Relaxed point defects in Ta4SiC2 (Cmcm)

Each is one defect in a periodic cell, named by the atoms that it adds and removes. Nearby atoms may have rearranged, and its site needn't be the most stable one. Unless it was free, the lattice is the bulk crystal's, which may come from another functional.

Zn in place of one Ta atom (C20Si10Ta39Zn), relaxed in r2SCAN:
70
Lattice="-8.2077 -5.1995 0 16.4155 0 0 0 0 11.0099" pbc="T T T"
Ta 4.92 -5.198 0.01
Ta 3.296 0 0.01
C 8.212 -1.413 0.635
C -1.655 -1.406 0.69
C 1.662 -1.406 0.691
C 4.937 -1.423 0.699
C 11.486 -1.423 0.699
Ta -3.272 -2.787 1.229
Ta 3.279 -2.789 1.229
Ta 6.601 -2.774 1.205
Ta 9.821 -2.775 1.204
Ta 0.003 -2.723 1.205
Si -4.914 -4.076 2.754
Si -1.527 -4.144 2.754
Si 1.534 -4.142 2.753
Si 4.921 -4.077 2.754
Si 8.211 -4.093 2.754
Zn 8.217 -1.023 2.754
Ta 1.662 -0.768 2.754
Ta 4.961 -0.767 2.754
Ta 11.46 -0.767 2.753
Ta 14.76 -0.769 2.754
Ta -3.272 -2.788 4.278
Ta 3.278 -2.789 4.278
Ta 6.6 -2.774 4.303
Ta 9.822 -2.776 4.304
Ta 0.003 -2.724 4.302
C -1.654 -1.407 4.817
C 1.661 -1.406 4.817
C 4.936 -1.423 4.809
C 11.487 -1.423 4.809
C 8.212 -1.414 4.874
Ta 4.92 -5.198 5.495
Ta 0.003 -0.008 5.523
Ta 3.296 0 5.496
Ta 6.588 -0.017 5.56
Ta 9.836 -0.018 5.562
C -3.281 -3.77 6.183
C 0.004 -3.755 6.182
C 3.288 -3.769 6.184
C 6.562 -3.779 6.189
C 9.861 -3.779 6.19
Ta -1.647 -2.399 6.723
Ta 1.654 -2.399 6.723
Ta 4.931 -2.404 6.722
Ta 11.492 -2.403 6.722
Ta 8.211 -2.441 6.762
Ta -6.55 -4.415 8.259
Ta -3.274 -4.4 8.259
Ta 0.004 -4.367 8.259
Ta 3.28 -4.4 8.259
Ta 6.556 -4.415 8.259
Si 0.003 -1.103 8.258
Si 3.298 -1.106 8.259
Si 6.579 -1.092 8.259
Si 9.844 -1.092 8.258
Si 13.124 -1.106 8.259
Ta -1.647 -2.399 9.794
Ta 1.654 -2.399 9.794
Ta 4.931 -2.403 9.796
Ta 8.211 -2.441 9.755
Ta 11.492 -2.403 9.796
C -3.281 -3.769 10.335
C 0.004 -3.755 10.335
C 3.288 -3.769 10.334
C 6.562 -3.779 10.328
C 9.861 -3.779 10.328
Ta 0.003 -0.008 10.995
Ta 6.589 -0.018 10.957
Ta 9.835 -0.018 10.957

Zn in place of one Si atom (C20Si9Ta40Zn), relaxed in r2SCAN:
70
Lattice="-8.2077 -5.1995 0 16.4155 0 0 0 0 11.0099" pbc="T T T"
Ta -4.929 -5.196 0.018
Ta 4.936 -5.195 0.018
C -1.64 -1.428 0.676
C 1.647 -1.429 0.676
C 4.929 -1.418 0.687
C 8.211 -1.411 0.683
C 11.494 -1.418 0.687
Ta -3.296 -2.798 1.22
Ta 0.004 -2.785 1.211
Ta 3.303 -2.798 1.22
Ta 6.56 -2.749 1.209
Ta 9.862 -2.749 1.208
Si -4.976 -4.1 2.753
Si -1.638 -4.078 2.754
Si 1.645 -4.079 2.754
Si 4.983 -4.1 2.753
Zn 8.211 -4.111 2.754
Ta 1.649 -0.855 2.754
Ta 14.774 -0.855 2.754
Ta 4.913 -0.756 2.754
Ta 8.211 -0.78 2.754
Ta 11.51 -0.756 2.754
Ta -3.296 -2.798 4.288
Ta 0.004 -2.786 4.297
Ta 3.303 -2.798 4.288
Ta 6.561 -2.749 4.299
Ta 9.862 -2.749 4.299
C -1.64 -1.429 4.832
C 1.648 -1.429 4.832
C 4.929 -1.418 4.821
C 8.211 -1.411 4.825
C 11.494 -1.418 4.821
Ta -4.929 -5.196 5.49
Ta -1.635 -5.193 5.517
Ta 1.642 -5.193 5.518
Ta 4.937 -5.195 5.49
Ta 0.004 -0.025 5.578
C -3.293 -3.778 6.193
C 0.003 -3.776 6.195
C 3.301 -3.778 6.193
C 6.567 -3.772 6.186
C 9.856 -3.772 6.186
Ta -1.644 -2.418 6.728
Ta 1.651 -2.419 6.728
Ta 4.929 -2.404 6.732
Ta 8.211 -2.411 6.722
Ta 11.493 -2.404 6.732
Ta -6.559 -4.4 8.259
Ta -3.284 -4.41 8.259
Ta 0.004 -4.398 8.259
Ta 3.291 -4.41 8.259
Ta 6.566 -4.401 8.259
Si 0.004 -1.1 8.259
Si 3.283 -1.107 8.258
Si 6.575 -1.1 8.259
Si 9.848 -1.101 8.259
Si 13.139 -1.107 8.258
Ta -1.644 -2.418 9.789
Ta 1.651 -2.419 9.789
Ta 4.929 -2.404 9.785
Ta 8.211 -2.411 9.796
Ta 11.494 -2.404 9.785
C -3.293 -3.778 10.325
C 0.003 -3.775 10.323
C 3.301 -3.778 10.325
C 6.567 -3.772 10.331
C 9.856 -3.772 10.331
Ta 0.004 -0.026 10.939
Ta -1.635 -5.193 11
Ta 1.642 -5.193 10.999

Zn in place of one C atom (C19Si10Ta40Zn), relaxed in r2SCAN:
70
Lattice="-8.2077 -5.1995 0 16.4155 0 0 0 0 11.0099" pbc="T T T"
Ta 8.211 -5.189 0.021
C -1.631 -1.426 0.686
C 1.638 -1.425 0.686
C 4.913 -1.41 0.677
C 11.509 -1.41 0.676
Zn 8.211 -1.215 0.759
Ta 6.46 -2.855 1.231
Ta 9.963 -2.855 1.231
Ta -3.282 -2.782 1.213
Ta 0.004 -2.812 1.188
Ta 3.289 -2.782 1.214
Si 8.211 -4.052 2.707
Si -4.903 -4.117 2.775
Si -1.653 -4.069 2.754
Si 1.661 -4.069 2.755
Si 4.91 -4.117 2.775
Ta 1.632 -0.791 2.75
Ta 4.957 -0.799 2.762
Ta 11.466 -0.799 2.762
Ta 14.791 -0.791 2.75
Ta 8.211 -0.706 3.059
Ta -3.282 -2.769 4.29
Ta 0.004 -2.805 4.304
Ta 3.29 -2.769 4.29
Ta 6.574 -2.805 4.313
Ta 9.848 -2.805 4.313
C -1.633 -1.425 4.815
C 1.64 -1.425 4.815
C 4.937 -1.424 4.827
C 11.486 -1.424 4.827
C 8.211 -1.455 4.966
Ta -4.926 -5.196 5.488
Ta 4.933 -5.196 5.489
Ta 0.004 -0.036 5.532
Ta 6.549 -0.008 5.592
Ta 9.874 -0.008 5.592
C -3.29 -3.77 6.169
C 0.004 -3.772 6.205
C 3.297 -3.77 6.169
C 6.569 -3.8 6.205
C 9.854 -3.8 6.205
Ta -1.647 -2.405 6.72
Ta 1.654 -2.405 6.72
Ta 4.936 -2.423 6.725
Ta 11.486 -2.423 6.724
Ta 8.211 -2.467 6.774
Ta -3.3 -4.385 8.228
Ta 3.307 -4.385 8.229
Si 0.004 -1.12 8.232
Ta -6.544 -4.465 8.253
Ta 6.551 -4.465 8.253
Ta 0.004 -4.387 8.268
Si 3.309 -1.125 8.251
Si 6.558 -1.074 8.254
Si 9.864 -1.074 8.254
Si 13.113 -1.125 8.251
Ta 8.211 -2.483 9.682
Ta -1.633 -2.37 9.772
Ta 1.64 -2.37 9.773
Ta 4.951 -2.417 9.777
Ta 11.472 -2.417 9.776
C 0.003 -3.754 10.306
C 6.569 -3.794 10.315
C 9.853 -3.794 10.315
C -3.323 -3.74 10.298
C 3.33 -3.74 10.299
Ta -1.827 -5.133 10.837
Ta 1.834 -5.133 10.837
Ta 3.264 -0.017 10.994
Ta 13.158 -0.017 10.994
